Relaxed structures from a DFT study of the etch step (*O)2SiF2 + HCl(g) + NH3(g) → (*O)SiClF2 + *OH + NH3(g) (HCl breaking the Si-O back bond, with NH3 as the proton's relay) on α-quartz SiO2(0001) with 9.7 geminal silanols per nm²

They can include metastable forms, forms that only their symmetry keeps from distorting, and reference structures, such as a clean host or a free molecule. Many lattices were held, and may come from another functional. Learned potentials proposed many of the starting structures, and made any amorphous part.

A slab (1 Cl, 2 F, 30 H, 1 N, 82 O and 35 Si atoms), relaxed in r2SCAN+rVV10 with the first 56 atoms held:
151
Lattice="12.8783 0 0 -6.4392 11.153 0 0 0 25" pbc="T T F"
O 4.898 0.035 6
H 0.004 0.703 6.009
O 0.299 1.628 6
H 8.283 2.296 6.009
O 8.578 3.221 6
H 3.683 3.89 6.009
O 3.978 4.815 6
H -0.916 5.483 6.009
O -0.621 6.408 6
H 7.363 7.076 6.009
O 7.658 8.001 6
H 2.764 8.669 6.009
O 3.058 9.595 6
H -1.836 10.263 6.009
H 6.634 0.006 6.192
H 2.035 1.599 6.192
H 10.314 3.192 6.192
H 5.714 4.786 6.192
H 1.115 6.379 6.192
H -3.484 7.972 6.192
H 4.794 9.565 6.192
O 7.541 0.274 6.441
O 2.942 1.867 6.441
O -1.658 3.46 6.441
O 6.621 5.053 6.441
O 2.022 6.647 6.441
O -2.578 8.24 6.441
O 5.701 9.833 6.441
Si 4.106 0.968 7.098
Si -0.493 2.562 7.098
Si 7.786 4.155 7.098
Si 3.187 5.748 7.098
Si -1.413 7.341 7.098
Si 6.866 8.935 7.098
Si 2.267 10.528 7.098
O 9.677 0.513 7.697
O 5.077 2.107 7.697
O 0.478 3.7 7.697
O 8.757 5.293 7.697
O 4.157 6.887 7.697
O -0.442 8.48 7.697
O -5.042 10.073 7.697
O -0.869 1.538 8.291
O 7.41 3.131 8.291
O 2.81 4.724 8.291
O -1.789 6.317 8.291
O 6.49 7.911 8.291
O 1.891 9.504 8.291
O -2.709 11.097 8.291
Si 10.744 0.739 8.89
Si 6.144 2.333 8.89
Si 1.545 3.926 8.89
Si -3.054 5.519 8.89
Si 5.225 7.113 8.89
Si 0.625 8.706 8.89
Si -3.974 10.299 8.89
O 6.588 0.908 9.499
O 2.026 2.51 9.499
O 10.307 4.099 9.476
O 5.704 5.694 9.479
O 1.089 7.28 9.472
O -3.518 8.869 9.467
O 4.788 10.474 9.479
O 10.076 1.58 10.101
O 5.475 3.174 10.097
O 0.873 4.755 10.099
O 9.133 6.343 10.093
O 4.549 7.952 10.096
O -0.058 9.535 10.097
O -4.639 11.134 10.101
Si 1.758 1.472 10.711
Si 10.067 3.078 10.706
Si 5.453 4.669 10.7
Si 0.827 6.252 10.689
Si -3.769 7.842 10.691
Si 4.541 9.448 10.704
Si -0.104 11.023 10.71
O 4.898 0.055 11.437
O 0.316 1.673 11.4
O 8.626 3.301 11.408
O 4.005 4.88 11.392
O -0.616 6.427 11.383
O 7.669 8.037 11.393
O 3.092 9.681 11.388
O 7.484 0.118 11.82
O 2.905 1.697 11.836
O -1.645 3.33 11.795
O 6.606 4.916 11.807
O 1.986 6.517 11.786
O -2.583 8.085 11.753
O 5.694 9.685 11.808
Si 4.209 1.048 12.509
Si -0.385 2.619 12.511
Si 7.916 4.272 12.488
Si 3.293 5.868 12.455
Si -1.321 7.403 12.468
Si 6.98 8.998 12.504
Si 2.367 10.628 12.475
O 5.295 2.178 12.924
O 4.351 6.979 12.939
O -0.205 8.483 12.928
O 9.803 0.625 12.986
O 0.722 3.684 13.023
O 8.971 5.368 13.007
O -4.803 10.056 13.002
O -0.891 1.809 13.803
O 7.438 3.443 13.805
O 2.839 5.084 13.798
O -1.764 6.623 13.806
O 6.495 8.187 13.815
O 1.92 9.791 13.794
O 3.812 0.334 13.924
Si 6.182 2.538 14.224
Si 0.666 8.873 14.232
Si 10.742 0.908 14.29
Si 1.591 4.178 14.293
Si -2.962 5.651 14.31
Si 5.234 7.294 14.27
F -2.92 9.168 14.319
Si -3.944 10.494 14.315
F 1.52 0.691 14.559
O -2.093 4.384 14.85
H 6.559 0.341 14.917
H -1.274 9.603 14.934
O 6.829 1.279 15.026
H 2.001 2.089 14.985
O 5.958 6.018 14.951
O 1.358 7.665 15.046
O 4.928 10.764 14.978
O 2.362 2.999 15.114
H 4.229 3.322 15.055
H 10.362 3.55 15.145
H -0.33 4.853 15.198
O 0.624 5.085 15.245
H 5.518 5.191 15.201
H 0.953 6.777 15.177
O -0.34 9.809 15.156
H 4.508 9.902 15.151
H 8.903 1.697 15.294
O 9.86 1.852 15.311
O 5.187 3.334 15.278
H 8.078 6.425 15.316
H 3.317 7.926 15.253
O 4.271 8.127 15.296
O 9.014 6.262 15.496
H 4.325 0.732 15.632
Cl -4.311 10.041 16.379
N 4.491 0.922 16.643
H 4.776 1.906 16.711
H 5.24 0.303 16.953
H 3.618 0.704 17.133

A slab (1 Cl, 2 F, 30 H, 1 N, 82 O and 35 Si atoms), relaxed in r2SCAN+rVV10 with the first 56 atoms held:
151
Lattice="12.8783 0 0 -6.4392 11.153 0 0 0 25" pbc="T T F"
O 4.898 0.035 6
H 0.004 0.703 6.009
O 0.299 1.628 6
H 8.283 2.296 6.009
O 8.578 3.221 6
H 3.683 3.89 6.009
O 3.978 4.815 6
H -0.916 5.483 6.009
O -0.621 6.408 6
H 7.363 7.076 6.009
O 7.658 8.001 6
H 2.764 8.669 6.009
O 3.058 9.595 6
H -1.836 10.263 6.009
H 6.634 0.006 6.192
H 2.035 1.599 6.192
H 10.314 3.192 6.192
H 5.714 4.786 6.192
H 1.115 6.379 6.192
H -3.484 7.972 6.192
H 4.794 9.565 6.192
O 7.541 0.274 6.441
O 2.942 1.867 6.441
O -1.658 3.46 6.441
O 6.621 5.053 6.441
O 2.022 6.647 6.441
O -2.578 8.24 6.441
O 5.701 9.833 6.441
Si 4.106 0.968 7.098
Si -0.493 2.562 7.098
Si 7.786 4.155 7.098
Si 3.187 5.748 7.098
Si -1.413 7.341 7.098
Si 6.866 8.935 7.098
Si 2.267 10.528 7.098
O 9.677 0.513 7.697
O 5.077 2.107 7.697
O 0.478 3.7 7.697
O 8.757 5.293 7.697
O 4.157 6.887 7.697
O -0.442 8.48 7.697
O -5.042 10.073 7.697
O -0.869 1.538 8.291
O 7.41 3.131 8.291
O 2.81 4.724 8.291
O -1.789 6.317 8.291
O 6.49 7.911 8.291
O 1.891 9.504 8.291
O -2.709 11.097 8.291
Si 10.744 0.739 8.89
Si 6.144 2.333 8.89
Si 1.545 3.926 8.89
Si -3.054 5.519 8.89
Si 5.225 7.113 8.89
Si 0.625 8.706 8.89
Si -3.974 10.299 8.89
O 6.633 0.912 9.472
O 2.042 2.522 9.519
O 10.298 4.107 9.498
O 5.684 5.686 9.474
O 1.074 7.282 9.497
O -3.482 8.876 9.451
O 4.814 10.489 9.502
O 10.032 1.574 10.076
O 5.466 3.161 10.095
O 0.819 4.748 10.072
O 9.138 6.377 10.091
O 4.568 7.956 10.103
O -0.064 9.539 10.086
O -4.635 11.129 10.11
Si 1.76 1.47 10.72
Si 9.999 3.061 10.696
Si 5.404 4.657 10.688
Si 0.764 6.233 10.687
Si -3.746 7.879 10.692
Si 4.525 9.451 10.708
Si -0.11 11.036 10.68
O 4.868 0.113 11.321
O 0.284 1.665 11.348
O 3.929 4.835 11.329
O 3.051 9.676 11.33
O 8.54 3.3 11.351
O -0.685 6.424 11.373
O 7.719 8.197 11.403
O 7.448 0.099 11.827
O -1.747 3.254 11.83
O 6.538 4.929 11.81
O 1.888 6.43 11.828
O -2.599 8.131 11.797
O 2.863 1.661 11.892
O 5.634 9.671 11.873
Si 3.198 5.742 12.449
Si 2.343 10.601 12.45
Si 4.222 1.02 12.497
Si -0.441 2.569 12.475
Si 7.861 4.27 12.455
Si -1.346 7.401 12.485
Si 6.879 8.921 12.572
O 9.806 0.587 12.943
O 5.288 2.182 12.907
O 8.948 5.359 12.935
O 0.613 3.683 12.975
O 4.217 6.857 12.965
O -0.226 8.463 12.96
O -5.094 9.936 13.483
O 6.417 7.865 13.68
O 3.949 0.135 13.815
O -0.842 1.701 13.778
O 7.423 3.46 13.789
O 2.796 4.896 13.77
O -1.836 6.641 13.822
O 1.953 9.724 13.754
Si 6.202 2.495 14.209
Si 0.688 8.843 14.238
Si 10.742 0.846 14.251
Si 1.504 4.068 14.265
Si -3.028 5.63 14.269
Si 5.126 7.119 14.28
H 4.099 0.474 14.752
O -2.162 4.361 14.807
O 6.982 1.251 14.899
O 4.924 10.682 14.917
H 6.614 0.35 15.026
O 2.213 2.822 15.035
O 5.807 5.87 15.032
O 1.379 7.61 15.021
H -1.18 9.785 14.981
Si -4.692 9.906 15.037
H 10.302 3.518 15.091
H 4.486 9.832 15.114
H 8.911 1.64 15.246
H 1.753 1.982 15.158
H 4.27 3.119 15.163
H -0.373 4.815 15.193
O 0.589 5.005 15.24
H 5.425 4.989 15.213
H 0.957 6.736 15.175
H 3.271 7.892 15.236
O -0.237 9.796 15.209
O 9.873 1.793 15.27
O 5.224 3.276 15.279
H 7.949 6.204 15.315
O 4.232 8.066 15.269
F -3.246 9.3 15.26
O 8.91 6.267 15.415
F 1.731 0.253 15.56
Cl 7.086 8.937 16.419
N 4.351 0.73 16.453
H 5.225 1.165 16.735
H 3.603 1.317 16.81
H -2.15 10.993 16.94

A slab (1 Cl, 2 F, 30 H, 1 N, 82 O and 35 Si atoms), relaxed in r2SCAN+rVV10 with the first 56 atoms held:
151
Lattice="12.8783 0 0 -6.4392 11.153 0 0 0 25" pbc="T T F"
O 4.898 0.035 6
H 0.004 0.703 6.009
O 0.299 1.628 6
H 8.283 2.296 6.009
O 8.578 3.221 6
H 3.683 3.89 6.009
O 3.978 4.815 6
H -0.916 5.483 6.009
O -0.621 6.408 6
H 7.363 7.076 6.009
O 7.658 8.001 6
H 2.764 8.669 6.009
O 3.058 9.595 6
H -1.836 10.263 6.009
H 6.634 0.006 6.192
H 2.035 1.599 6.192
H 10.314 3.192 6.192
H 5.714 4.786 6.192
H 1.115 6.379 6.192
H -3.484 7.972 6.192
H 4.794 9.565 6.192
O 7.541 0.274 6.441
O 2.942 1.867 6.441
O -1.658 3.46 6.441
O 6.621 5.053 6.441
O 2.022 6.647 6.441
O -2.578 8.24 6.441
O 5.701 9.833 6.441
Si 4.106 0.968 7.098
Si -0.493 2.562 7.098
Si 7.786 4.155 7.098
Si 3.187 5.748 7.098
Si -1.413 7.341 7.098
Si 6.866 8.935 7.098
Si 2.267 10.528 7.098
O 9.677 0.513 7.697
O 5.077 2.107 7.697
O 0.478 3.7 7.697
O 8.757 5.293 7.697
O 4.157 6.887 7.697
O -0.442 8.48 7.697
O -5.042 10.073 7.697
O -0.869 1.538 8.291
O 7.41 3.131 8.291
O 2.81 4.724 8.291
O -1.789 6.317 8.291
O 6.49 7.911 8.291
O 1.891 9.504 8.291
O -2.709 11.097 8.291
Si 10.744 0.739 8.89
Si 6.144 2.333 8.89
Si 1.545 3.926 8.89
Si -3.054 5.519 8.89
Si 5.225 7.113 8.89
Si 0.625 8.706 8.89
Si -3.974 10.299 8.89
O 4.809 10.469 9.45
O 6.637 0.914 9.478
O 2.039 2.521 9.51
O 10.294 4.103 9.498
O 5.698 5.689 9.475
O 1.082 7.284 9.493
O -3.499 8.883 9.49
O 10.058 1.568 10.094
O 5.471 3.16 10.103
O 0.843 4.765 10.087
O 9.141 6.367 10.095
O 4.532 7.941 10.087
O -0.058 9.537 10.093
O -4.65 11.136 10.093
Si 1.738 1.472 10.705
Si 10.017 3.061 10.706
Si 5.427 4.662 10.691
Si 0.8 6.255 10.707
Si -3.778 7.86 10.712
Si 4.486 9.447 10.657
Si -0.108 11.033 10.681
O 3.007 9.705 11.246
O 4.854 0.099 11.294
O 0.267 1.673 11.332
O 8.557 3.271 11.368
O 3.968 4.856 11.357
O -0.63 6.486 11.424
O 7.652 8.11 11.392
O -1.725 3.278 11.835
O 6.567 4.914 11.809
O 1.954 6.478 11.819
O -2.642 8.1 11.839
O 5.579 9.67 11.821
O 7.421 0.099 11.856
O 2.851 1.672 11.872
Si 2.332 10.573 12.428
Si 4.16 0.949 12.473
Si -0.432 2.569 12.485
Si 7.86 4.223 12.478
Si 3.258 5.797 12.466
Si -1.364 7.409 12.542
Si 6.884 9.016 12.497
O 9.792 0.549 12.952
O 5.227 2.015 13.045
O 0.66 3.646 12.992
O 8.944 5.29 13.001
O 4.314 6.9 12.966
O -5.012 10.193 13.016
O -0.329 8.519 13.093
O 1.98 9.628 13.685
O -2.684 11.151 13.721
O -0.852 1.678 13.762
O 7.369 3.376 13.769
O 2.82 4.948 13.775
O -1.838 6.575 13.837
O 6.458 8.149 13.789
Si 10.747 0.809 14.248
Si -3.994 10.389 14.244
Si 6.158 2.452 14.287
Si 1.567 4.052 14.267
Si -2.99 5.537 14.312
Si 5.224 7.227 14.273
Si 0.701 8.848 14.301
O -2.075 4.277 14.795
F -3.609 8.994 14.845
O 5.974 5.955 14.934
O 4.93 10.66 14.931
O 2.35 2.819 14.995
O 1.355 7.565 15.037
H 6.689 0.302 15.122
O 6.936 1.282 15.107
H 10.387 3.445 15.104
H 4.492 9.815 15.141
H 8.909 1.639 15.202
H 4.251 3.137 15.24
H -0.332 4.725 15.204
H 5.538 5.114 15.16
H 0.934 6.69 15.171
F 1.723 0.115 15.341
O 9.873 1.756 15.271
H 1.899 2.027 15.318
O 5.212 3.301 15.333
O 0.628 4.926 15.274
H 8.04 6.241 15.349
H 3.321 7.834 15.286
O 4.274 8.042 15.324
O 0.045 9.931 15.319
O 8.964 6.025 15.537
H -0.752 9.856 15.918
H 6.635 1.61 16.944
Cl -2.122 10.516 17.222
H 5.345 0.755 17.663
N 6.052 1.616 17.794
H 5.537 2.492 17.817
H 6.614 1.508 18.632

A slab (1 Cl, 2 F, 27 H, 82 O and 35 Si atoms), relaxed in r2SCAN+rVV10 with the first 56 atoms held:
147
Lattice="12.8783 0 0 -6.4392 11.153 0 0 0 25" pbc="T T F"
O 4.898 0.035 6
H 0.004 0.703 6.009
O 0.299 1.628 6
H 8.283 2.296 6.009
O 8.578 3.221 6
H 3.683 3.89 6.009
O 3.978 4.815 6
H -0.916 5.483 6.009
O -0.621 6.408 6
H 7.363 7.076 6.009
O 7.658 8.001 6
H 2.764 8.669 6.009
O 3.058 9.595 6
H -1.836 10.263 6.009
H 6.634 0.006 6.192
H 2.035 1.599 6.192
H 10.314 3.192 6.192
H 5.714 4.786 6.192
H 1.115 6.379 6.192
H -3.484 7.972 6.192
H 4.794 9.565 6.192
O 7.541 0.274 6.441
O 2.942 1.867 6.441
O -1.658 3.46 6.441
O 6.621 5.053 6.441
O 2.022 6.647 6.441
O -2.578 8.24 6.441
O 5.701 9.833 6.441
Si 4.106 0.968 7.098
Si -0.493 2.562 7.098
Si 7.786 4.155 7.098
Si 3.187 5.748 7.098
Si -1.413 7.341 7.098
Si 6.866 8.935 7.098
Si 2.267 10.528 7.098
O 9.677 0.513 7.697
O 5.077 2.107 7.697
O 0.478 3.7 7.697
O 8.757 5.293 7.697
O 4.157 6.887 7.697
O -0.442 8.48 7.697
O -5.042 10.073 7.697
O -0.869 1.538 8.291
O 7.41 3.131 8.291
O 2.81 4.724 8.291
O -1.789 6.317 8.291
O 6.49 7.911 8.291
O 1.891 9.504 8.291
O -2.709 11.097 8.291
Si 10.744 0.739 8.89
Si 6.144 2.333 8.89
Si 1.545 3.926 8.89
Si -3.054 5.519 8.89
Si 5.225 7.113 8.89
Si 0.625 8.706 8.89
Si -3.974 10.299 8.89
O 6.612 0.91 9.486
O 2.048 2.524 9.516
O 10.302 4.104 9.493
O 5.71 5.696 9.48
O 1.086 7.289 9.502
O -3.481 8.885 9.476
O 4.793 10.469 9.468
O 10.051 1.571 10.087
O 5.477 3.167 10.1
O 0.855 4.765 10.09
O 9.146 6.378 10.095
O 4.495 7.931 10.069
O -0.066 9.54 10.091
O -4.649 11.14 10.088
Si 1.748 1.47 10.709
Si 10.009 3.064 10.695
Si 5.438 4.665 10.693
Si 0.824 6.252 10.714
Si -3.746 7.877 10.711
Si 4.445 9.429 10.655
Si -0.124 11.032 10.693
O 2.966 9.693 11.245
O 4.852 0.091 11.349
O 0.27 1.689 11.32
O 8.549 3.286 11.346
O 3.977 4.857 11.354
O -0.606 6.455 11.438
O 7.712 8.179 11.419
O -1.743 3.277 11.835
O 6.573 4.925 11.815
O 1.98 6.48 11.825
O -2.583 8.11 11.81
O 5.515 9.6 11.838
O 7.416 0.113 11.855
O 2.844 1.666 11.894
Si 2.325 10.594 12.425
Si 4.178 1 12.498
Si -0.434 2.589 12.463
Si 7.874 4.236 12.471
Si 3.279 5.787 12.475
Si -1.33 7.408 12.532
Si 6.878 9.047 12.5
O 9.816 0.555 12.92
O 5.232 2.113 13.004
O 0.637 3.683 12.971
O 8.965 5.309 12.973
O 4.344 6.87 12.997
O -5.125 10.329 12.977
O -0.26 8.499 13.065
H -5.662 10.943 13.499
O -0.82 1.668 13.738
O 1.983 9.683 13.717
O 3.85 0.103 13.813
O 7.419 3.387 13.768
O 2.827 4.916 13.768
O -1.825 6.609 13.842
O 6.503 8.145 13.785
Si 10.756 0.818 14.224
Si 6.195 2.464 14.267
Si 1.544 4.071 14.251
Si -2.996 5.577 14.297
Si 5.281 7.218 14.281
Si 0.77 8.787 14.28
O -2.09 4.314 14.795
O 6.984 1.218 14.936
O 4.975 10.667 14.878
O 2.246 2.81 15.011
O 6.04 5.958 14.951
O 1.465 7.501 14.966
H 10.371 3.481 15.102
H 1.032 6.629 15.115
F -3.325 9.156 15.147
H 4.554 9.817 15.109
Si -3.284 10.722 15.131
H 6.595 0.369 15.219
H 8.935 1.615 15.248
H -0.353 4.783 15.174
O 0.611 4.971 15.245
H 5.625 5.105 15.185
O 9.899 1.762 15.251
H 4.34 3.146 15.333
O 5.293 3.331 15.324
H 8.001 6.194 15.336
H 3.39 7.826 15.302
O 4.337 8.054 15.326
F 1.695 0.136 15.385
H 1.688 2.148 15.436
O 0.02 9.731 15.395
O 8.958 6.131 15.49
H -0.474 9.316 16.107
Cl 4.159 0.196 16.781

A slab (1 Cl, 2 F, 27 H, 82 O and 35 Si atoms), relaxed in r2SCAN+rVV10 with the first 56 atoms held:
147
Lattice="12.8783 0 0 -6.4392 11.153 0 0 0 25" pbc="T T F"
O 4.898 0.035 6
H 0.004 0.703 6.009
O 0.299 1.628 6
H 8.283 2.296 6.009
O 8.578 3.221 6
H 3.683 3.89 6.009
O 3.978 4.815 6
H -0.916 5.483 6.009
O -0.621 6.408 6
H 7.363 7.076 6.009
O 7.658 8.001 6
H 2.764 8.669 6.009
O 3.058 9.595 6
H -1.836 10.263 6.009
H 6.634 0.006 6.192
H 2.035 1.599 6.192
H 10.314 3.192 6.192
H 5.714 4.786 6.192
H 1.115 6.379 6.192
H -3.484 7.972 6.192
H 4.794 9.565 6.192
O 7.541 0.274 6.441
O 2.942 1.867 6.441
O -1.658 3.46 6.441
O 6.621 5.053 6.441
O 2.022 6.647 6.441
O -2.578 8.24 6.441
O 5.701 9.833 6.441
Si 4.106 0.968 7.098
Si -0.493 2.562 7.098
Si 7.786 4.155 7.098
Si 3.187 5.748 7.098
Si -1.413 7.341 7.098
Si 6.866 8.935 7.098
Si 2.267 10.528 7.098
O 9.677 0.513 7.697
O 5.077 2.107 7.697
O 0.478 3.7 7.697
O 8.757 5.293 7.697
O 4.157 6.887 7.697
O -0.442 8.48 7.697
O -5.042 10.073 7.697
O -0.869 1.538 8.291
O 7.41 3.131 8.291
O 2.81 4.724 8.291
O -1.789 6.317 8.291
O 6.49 7.911 8.291
O 1.891 9.504 8.291
O -2.709 11.097 8.291
Si 10.744 0.739 8.89
Si 6.144 2.333 8.89
Si 1.545 3.926 8.89
Si -3.054 5.519 8.89
Si 5.225 7.113 8.89
Si 0.625 8.706 8.89
Si -3.974 10.299 8.89
O 6.622 0.909 9.473
O 2.04 2.525 9.52
O 10.303 4.101 9.486
O 5.701 5.688 9.47
O 1.087 7.288 9.492
O -3.507 8.879 9.49
O 4.795 10.468 9.461
O 10.056 1.567 10.09
O 5.471 3.159 10.104
O 0.845 4.773 10.085
O 9.153 6.357 10.101
O 4.525 7.94 10.085
O -0.062 9.54 10.095
O -4.637 11.142 10.094
Si 1.744 1.474 10.717
Si 10.02 3.062 10.695
Si 5.429 4.663 10.688
Si 0.812 6.261 10.709
Si -3.787 7.849 10.706
Si 4.482 9.442 10.67
Si -0.1 11.038 10.687
O 4.88 0.114 11.349
O 0.274 1.679 11.341
O 8.554 3.274 11.341
O 3.01 9.69 11.285
O 3.969 4.864 11.351
O -0.621 6.506 11.425
O 7.641 8.062 11.382
O 7.448 0.125 11.837
O -1.726 3.28 11.826
O 6.568 4.914 11.805
O 1.968 6.491 11.818
O -2.648 8.124 11.835
O 5.58 9.659 11.825
O 2.864 1.679 11.881
Si 2.344 10.605 12.439
Si 4.191 1.014 12.494
Si -0.429 2.583 12.483
Si 7.872 4.227 12.457
Si 3.274 5.808 12.466
Si -1.36 7.432 12.533
Si 6.902 9.012 12.481
H -4.033 9.996 12.778
O 9.824 0.566 12.947
O 8.965 5.302 12.948
O -4.965 10.197 12.921
O 0.652 3.685 12.965
O 4.345 6.892 12.974
O 5.218 2.102 13.076
O -0.323 8.543 13.089
O 3.795 0.025 13.737
O 1.953 9.705 13.725
O -0.843 1.714 13.777
O 7.418 3.394 13.765
O 2.822 4.959 13.769
O -1.845 6.607 13.832
O 6.478 8.175 13.79
Si 1.542 4.103 14.248
Si 10.753 0.843 14.26
Si 6.204 2.489 14.312
Si -3.005 5.558 14.278
Si 5.261 7.238 14.276
Si 0.729 8.831 14.292
O -2.095 4.31 14.789
O 6.036 5.981 14.938
O 6.997 1.256 14.994
O 2.258 2.869 15.032
O 1.413 7.533 14.962
O 4.925 10.698 14.957
H 10.372 3.467 15.089
H 0.982 6.658 15.106
H 4.502 9.842 15.146
H -0.371 4.795 15.155
O 0.589 5.005 15.221
H 5.623 5.129 15.185
Si -3.189 10.951 15.22
H 6.616 0.404 15.28
H 8.925 1.644 15.284
O 9.884 1.811 15.26
O 5.315 3.388 15.35
H 7.968 6.152 15.303
H 3.351 7.823 15.285
O 4.299 8.048 15.32
H 1.697 2.184 15.416
H 4.367 3.184 15.403
O 0.009 9.789 15.418
F 1.785 0.313 15.488
O 8.927 6.104 15.462
Cl -3.152 9.014 15.73
H -0.651 9.38 15.989
F 4.179 0.619 16.203

A slab (1 Cl, 2 F, 27 H, 82 O and 35 Si atoms), relaxed in r2SCAN+rVV10 with the first 56 atoms held:
147
Lattice="12.8783 0 0 -6.4392 11.153 0 0 0 25" pbc="T T F"
O 4.898 0.035 6
H 0.004 0.703 6.009
O 0.299 1.628 6
H 8.283 2.296 6.009
O 8.578 3.221 6
H 3.683 3.89 6.009
O 3.978 4.815 6
H -0.916 5.483 6.009
O -0.621 6.408 6
H 7.363 7.076 6.009
O 7.658 8.001 6
H 2.764 8.669 6.009
O 3.058 9.595 6
H -1.836 10.263 6.009
H 6.634 0.006 6.192
H 2.035 1.599 6.192
H 10.314 3.192 6.192
H 5.714 4.786 6.192
H 1.115 6.379 6.192
H -3.484 7.972 6.192
H 4.794 9.565 6.192
O 7.541 0.274 6.441
O 2.942 1.867 6.441
O -1.658 3.46 6.441
O 6.621 5.053 6.441
O 2.022 6.647 6.441
O -2.578 8.24 6.441
O 5.701 9.833 6.441
Si 4.106 0.968 7.098
Si -0.493 2.562 7.098
Si 7.786 4.155 7.098
Si 3.187 5.748 7.098
Si -1.413 7.341 7.098
Si 6.866 8.935 7.098
Si 2.267 10.528 7.098
O 9.677 0.513 7.697
O 5.077 2.107 7.697
O 0.478 3.7 7.697
O 8.757 5.293 7.697
O 4.157 6.887 7.697
O -0.442 8.48 7.697
O -5.042 10.073 7.697
O -0.869 1.538 8.291
O 7.41 3.131 8.291
O 2.81 4.724 8.291
O -1.789 6.317 8.291
O 6.49 7.911 8.291
O 1.891 9.504 8.291
O -2.709 11.097 8.291
Si 10.744 0.739 8.89
Si 6.144 2.333 8.89
Si 1.545 3.926 8.89
Si -3.054 5.519 8.89
Si 5.225 7.113 8.89
Si 0.625 8.706 8.89
Si -3.974 10.299 8.89
O 6.612 0.908 9.481
O 2.043 2.533 9.539
O 10.302 4.1 9.485
O 5.705 5.691 9.474
O 1.099 7.293 9.495
O -3.503 8.881 9.49
O 4.797 10.465 9.451
O 10.056 1.569 10.091
O 5.479 3.162 10.107
O 0.841 4.778 10.08
O 9.155 6.36 10.102
O 4.504 7.934 10.074
O -0.064 9.54 10.096
O -4.645 11.148 10.081
Si 4.454 9.437 10.648
Si 1.739 1.469 10.725
Si 10.02 3.065 10.696
Si 5.436 4.666 10.692
Si 0.818 6.263 10.709
Si -3.788 7.854 10.707
Si -0.111 11.034 10.694
O 2.976 9.707 11.237
O 0.265 1.677 11.338
O 8.559 3.287 11.348
O 4.868 0.096 11.36
O 3.976 4.856 11.355
O -0.614 6.521 11.418
O 7.633 8.069 11.371
O -1.729 3.285 11.829
O 6.574 4.922 11.809
O 1.971 6.477 11.825
O -2.65 8.124 11.838
O 5.527 9.634 11.826
O 7.428 0.127 11.852
O 2.853 1.65 11.902
Si 2.339 10.605 12.421
Si 4.165 0.962 12.522
Si -0.435 2.58 12.482
Si 7.872 4.232 12.47
Si 3.275 5.791 12.474
Si -1.353 7.445 12.527
Si 6.877 9.024 12.454
O -5.068 10.278 12.837
O 9.823 0.561 12.93
H -4.122 10.119 12.92
O 0.648 3.679 12.965
O 8.955 5.303 12.988
O 4.344 6.876 12.986
O -0.317 8.561 13.084
O 5.187 2.026 13.151
O 1.985 9.68 13.698
O -2.701 11.088 13.737
O -0.857 1.72 13.781
O 7.396 3.377 13.753
O 2.827 4.925 13.77
O -1.821 6.619 13.827
O 6.487 8.183 13.776
Si 1.546 4.07 14.249
Si 10.724 0.866 14.256
Si 6.204 2.47 14.339
Si -3.011 5.621 14.305
Si 5.273 7.245 14.271
Si 0.76 8.812 14.273
O -2.134 4.371 14.866
O 6.047 5.995 14.948
O 1.437 7.498 14.92
O 7.032 1.265 15.034
O 2.256 2.811 15.009
O 4.866 10.737 15.01
H 10.327 3.514 15.113
H 0.998 6.632 15.085
H 4.475 9.852 15.13
O 9.849 1.86 15.221
H -0.358 4.775 15.181
O 0.606 4.962 15.244
H 5.639 5.141 15.192
H 6.675 0.402 15.316
H 8.892 1.674 15.268
H 7.976 6.263 15.312
H 3.37 7.831 15.28
O 4.314 8.071 15.308
Si -3.011 10.805 15.281
H 4.379 3.185 15.42
O 5.326 3.388 15.37
O 8.94 6.291 15.438
O 0.088 9.769 15.429
H 1.687 2.17 15.455
F -2.616 9.311 15.597
Cl -4.909 11.021 15.886
H -0.554 9.349 16.012
F 4.351 0.584 16.16
